Relaxed structures: Fm-3m Na2Te(110) on I4/mmm KAgO(110)

4 cells of Na2Te(110) on 4 of KAgO(110), with [001] along [1-1-1]; the film is strained by +3.0% and −1.7% in the plane and −0.4% along its normal. The learned potential PET-MAD placed the film on the substrate, for up to three pairs of terminations. DFT then relaxed up to 6 Å on each side of the interface, with the rest of the substrate held and the rest of the film rigid, and the same atoms of each slab alone.

The interface (48 Ag, 48 K, 64 Na, 48 O and 32 Te atoms), relaxed in r2SCAN+rVV10:
240
Lattice="-2.7029 6.9104 0 -18.9204 -6.9104 0 0 0 51.84" pbc="T T F"
K -18.918 -4.627 6.688
K -13.512 -4.627 6.688
K -16.213 -2.284 6.69
K -10.807 -2.284 6.69
K -10.809 2.284 6.688
K -5.403 2.284 6.688
K -8.104 4.626 6.69
K -2.699 4.626 6.69
O -16.215 -4.861 6.971
O -18.917 -2.05 6.968
O -13.511 -2.05 6.968
O -8.105 -2.05 6.968
Ag -18.919 -0.002 6.962
Ag -13.514 -0.002 6.962
Ag -8.108 -0.001 6.962
Ag -2.702 -0.002 6.962
O -13.512 2.049 6.971
O -8.106 2.049 6.971
O -2.7 2.049 6.971
O -5.402 4.86 6.968
Ag -16.215 -4.825 9.019
Ag -18.918 -2.081 9.017
Ag -13.512 -2.081 9.017
Ag -8.106 -2.081 9.017
Ag -13.512 2.085 9.019
Ag -8.107 2.085 9.019
Ag -2.701 2.085 9.019
Ag -5.403 4.83 9.017
O -16.218 -4.864 11.064
O -18.92 -2.047 11.064
O -13.514 -2.047 11.064
O -8.109 -2.047 11.064
Ag -18.92 0 11.084
Ag -13.514 0 11.084
Ag -8.109 0 11.084
Ag -2.703 0 11.084
O -13.514 2.047 11.064
O -8.109 2.047 11.064
O -2.703 2.047 11.064
O -5.406 4.864 11.064
K -18.92 -4.697 11.231
K -13.514 -4.697 11.231
K -16.218 -2.214 11.231
K -10.812 -2.214 11.231
K -10.812 2.214 11.231
K -5.406 2.214 11.231
K -8.109 4.697 11.231
K -2.703 4.697 11.231
K -16.218 -4.697 13.714
K -18.92 -2.214 13.714
K -13.514 -2.214 13.714
K -8.109 -2.214 13.714
K -13.514 2.214 13.714
K -8.109 2.214 13.714
K -2.703 2.214 13.714
K -5.406 4.697 13.714
O -18.92 -4.864 13.881
O -13.514 -4.864 13.881
O -16.217 -2.047 13.881
O -10.812 -2.047 13.881
Ag -16.218 0 13.861
Ag -10.812 0 13.861
Ag -5.406 0 13.861
Ag 0 0 13.861
O -10.812 2.047 13.881
O -5.406 2.047 13.881
O -8.109 4.864 13.881
O -2.703 4.864 13.881
Ag -18.92 -4.843 15.928
Ag -13.514 -4.843 15.928
Ag -16.217 -2.067 15.928
Ag -10.812 -2.067 15.928
Ag -10.812 2.067 15.928
Ag -5.406 2.067 15.928
Ag -8.109 4.843 15.928
Ag -2.703 4.843 15.928
O -18.92 -4.864 17.974
O -13.514 -4.864 17.974
O -16.217 -2.047 17.974
O -10.812 -2.047 17.974
Ag -16.218 0 17.995
Ag -10.812 0 17.995
Ag -5.406 0 17.995
Ag 0 0 17.995
O -10.812 2.047 17.974
O -5.406 2.047 17.974
O -8.109 4.864 17.974
O -2.703 4.864 17.974
K -16.218 -4.697 18.141
K -18.92 -2.214 18.141
K -13.514 -2.214 18.141
K -8.109 -2.214 18.141
K -13.514 2.214 18.141
K -8.109 2.214 18.141
K -2.703 2.214 18.141
K -5.406 4.697 18.141
K -18.957 -4.713 20.603
K -13.522 -4.673 20.605
K -16.207 -2.237 20.604
K -10.772 -2.197 20.605
K -10.819 2.185 20.63
K -5.448 2.247 20.649
K -2.695 4.729 20.629
O -16.227 -4.909 20.693
O -13.503 -2 20.681
Ag -18.91 -0.049 20.724
Ag -13.522 0.051 20.721
K -8.067 4.666 20.652
O -18.902 -2.09 20.821
O -8.063 -2.086 20.79
Ag -8.092 -0.04 20.837
Ag -2.717 0.042 20.835
O -13.53 2.091 20.827
O -2.747 2.089 20.786
O -8.139 2.008 20.885
O -5.375 4.905 20.885
Ag -16.279 -4.945 22.727
Ag -13.457 -1.971 22.714
Ag -7.935 -2.236 22.834
Ag -2.883 2.242 22.829
Ag -18.837 -2.109 22.875
Ag -8.279 1.966 22.946
Ag -13.603 2.103 22.881
Ag -5.243 4.95 22.946
K -19.022 -4.769 24.637
K -10.721 -2.143 24.638
O -16.326 -4.998 24.749
O -13.416 -1.925 24.732
Ag -18.848 -0.104 24.844
Ag -13.596 0.092 24.845
K -13.677 -4.566 24.893
K -16.063 -2.346 24.885
O -7.874 -2.276 24.875
Ag -8.049 -0.192 24.858
Ag -2.779 0.2 24.854
K -5.589 2.295 24.929
O -2.954 2.282 24.869
K -7.939 4.623 24.933
O -18.741 -2.143 24.964
O -8.285 1.887 25.013
O -13.704 2.133 24.972
O -5.242 5.033 25.014
K -10.957 2.091 25.32
K -2.569 4.817 25.318
Na -11.624 -4.185 27.341
Na -18.136 -2.678 27.337
Na -7.49 -2.171 27.283
Na -3.349 2.197 27.281
Na -8.309 1.211 27.357
Na -5.22 5.736 27.359
Te -5.417 0.013 27.511
Na -16.523 -5.842 27.555
Na -13.23 -1.002 27.605
Te -10.268 -1.314 27.725
Te -0.567 1.369 27.733
Te -14.871 -3.427 27.838
Te -9.18 2.771 29.876
Te -4.361 4.181 29.87
Na -9.519 -3.26 30.014
Na -4.698 -1.662 30.011
Te -18.595 -0.919 29.96
Te -13.87 0.978 29.971
Na -6.138 1.703 30.007
Na -1.32 3.317 30.014
Na -15.602 -1.664 30.117
Na -16.869 1.714 30.117
Na -10.882 0.228 30.178
Na -2.659 6.732 30.177
Na -16.579 -6.03 32.586
Na -11.849 -4.303 32.586
Te -14.882 -3.429 32.586
Na -17.913 -2.553 32.585
Na -7.119 -2.575 32.586
Te -10.152 -1.702 32.586
Na -13.183 -0.825 32.585
Na -2.389 -0.847 32.586
Te -5.421 0.026 32.586
Na -8.453 0.902 32.585
Te -0.691 1.753 32.586
Na -3.723 2.63 32.585
Na -18.927 -6.872 35.128
Na -14.197 -5.144 35.128
Na -9.467 -3.417 35.128
Na -15.566 -1.711 35.129
Na -4.737 -1.689 35.128
Te -18.598 -0.838 35.13
Na -10.835 0.016 35.129
Te -13.868 0.89 35.13
Na -6.106 1.744 35.129
Te -9.138 2.617 35.13
Na -1.375 3.472 35.129
Te -4.408 4.345 35.13
Na -16.579 -6.03 37.672
Na -11.849 -4.303 37.672
Te -14.882 -3.429 37.673
Na -17.913 -2.553 37.671
Na -7.119 -2.575 37.672
Te -10.152 -1.702 37.673
Na -13.183 -0.825 37.671
Na -2.389 -0.847 37.672
Te -5.421 0.026 37.673
Na -8.453 0.902 37.671
Te -0.691 1.753 37.673
Na -3.723 2.63 37.671
Na -18.927 -6.872 40.214
Na -14.197 -5.144 40.214
Na -9.467 -3.417 40.214
Na -15.566 -1.711 40.215
Na -4.737 -1.689 40.214
Te -18.598 -0.838 40.216
Na -10.835 0.016 40.215
Te -13.868 0.89 40.216
Na -6.106 1.744 40.215
Te -9.138 2.617 40.216
Na -1.375 3.472 40.215
Te -4.408 4.345 40.216
Na -16.575 -6.044 42.738
Na -11.845 -4.316 42.738
Na -7.115 -2.589 42.738
Na -17.918 -2.536 42.735
Na -2.385 -0.861 42.738
Na -13.187 -0.809 42.735
Na -8.457 0.919 42.735
Na -3.727 2.646 42.735
Te -14.882 -3.427 42.816
Te -10.152 -1.699 42.816
Te -5.422 0.028 42.816
Te -0.692 1.756 42.816
Na -15.643 -1.529 45.175
Te -18.589 -0.835 45.214
Na -21.538 -0.14 45.169
Na -10.913 0.199 45.175
Te -13.859 0.892 45.214
Na -16.808 1.588 45.169
Na -6.182 1.926 45.175
Te -9.129 2.62 45.214
Na -12.078 3.315 45.169
Na -1.452 3.654 45.175
Te -4.399 4.348 45.214
Na -7.348 5.043 45.169

The strained slab of Fm-3m Na2Te(110) alone (64 Na and 32 Te atoms), relaxed in r2SCAN+rVV10:
96
Lattice="-2.7029 6.9104 0 -18.9204 -6.9104 0 0 0 30.72" pbc="T T F"
Te -19.603 -5.152 6.55
Na -16.659 -5.846 6.593
Na -11.93 -4.117 6.594
Te -14.874 -3.424 6.551
Na -17.823 -2.728 6.598
Na -7.2 -2.389 6.596
Te -10.144 -1.696 6.553
Na -13.092 -1 6.599
Na -2.47 -0.663 6.593
Te -5.414 0.032 6.551
Na -8.362 0.728 6.597
Na -3.631 2.455 6.6
Te -18.599 -0.834 8.949
Na -18.93 -6.86 9.023
Na -14.201 -5.133 9.024
Na -9.469 -3.405 9.024
Na -15.563 -1.715 9.021
Na -4.739 -1.678 9.024
Na -10.833 0.011 9.022
Te -13.87 0.895 8.95
Na -6.103 1.74 9.022
Te -9.139 2.622 8.95
Na -1.371 3.465 9.022
Te -4.408 4.35 8.95
Na -16.582 -6.029 11.542
Na -11.852 -4.302 11.542
Te -14.885 -3.429 11.543
Na -17.916 -2.552 11.541
Na -7.122 -2.574 11.542
Te -10.155 -1.701 11.543
Na -13.186 -0.825 11.541
Na -2.392 -0.847 11.542
Te -5.425 0.027 11.543
Na -8.456 0.903 11.541
Te -0.695 1.754 11.543
Na -3.726 2.631 11.541
Na -18.93 -6.871 14.084
Na -14.2 -5.144 14.084
Na -9.47 -3.416 14.084
Na -15.569 -1.71 14.085
Na -4.74 -1.688 14.084
Te -18.602 -0.837 14.086
Na -10.839 0.017 14.085
Te -13.871 0.89 14.086
Na -6.109 1.745 14.085
Te -9.141 2.618 14.086
Na -1.379 3.472 14.085
Te -4.411 4.346 14.086
Na -16.582 -6.029 16.628
Na -11.852 -4.302 16.628
Te -14.885 -3.429 16.629
Na -17.916 -2.552 16.627
Na -7.122 -2.574 16.628
Te -10.155 -1.701 16.629
Na -13.186 -0.825 16.627
Na -2.392 -0.847 16.628
Te -5.425 0.027 16.629
Na -8.456 0.903 16.627
Te -0.695 1.754 16.629
Na -3.726 2.631 16.627
Na -18.93 -6.871 19.17
Na -14.2 -5.144 19.17
Na -9.47 -3.416 19.17
Na -15.569 -1.71 19.171
Na -4.74 -1.688 19.17
Te -18.602 -0.837 19.172
Na -10.839 0.017 19.171
Te -13.871 0.89 19.172
Na -6.109 1.745 19.171
Te -9.141 2.618 19.172
Na -1.379 3.472 19.171
Te -4.411 4.346 19.172
Na -16.579 -6.043 21.694
Na -11.849 -4.316 21.694
Na -7.119 -2.588 21.694
Na -17.921 -2.536 21.691
Na -2.389 -0.861 21.694
Na -13.191 -0.808 21.691
Na -8.461 0.919 21.691
Na -3.731 2.647 21.691
Te -14.885 -3.426 21.772
Te -10.155 -1.699 21.772
Te -5.425 0.029 21.772
Te -0.695 1.757 21.772
Na -15.646 -1.529 24.131
Na -21.541 -0.139 24.125
Na -10.916 0.199 24.131
Na -16.811 1.588 24.125
Na -6.186 1.927 24.131
Na -12.081 3.316 24.125
Na -1.456 3.654 24.131
Na -7.351 5.044 24.125
Te -18.593 -0.835 24.17
Te -13.862 0.893 24.17
Te -9.132 2.621 24.17
Te -4.402 4.348 24.17
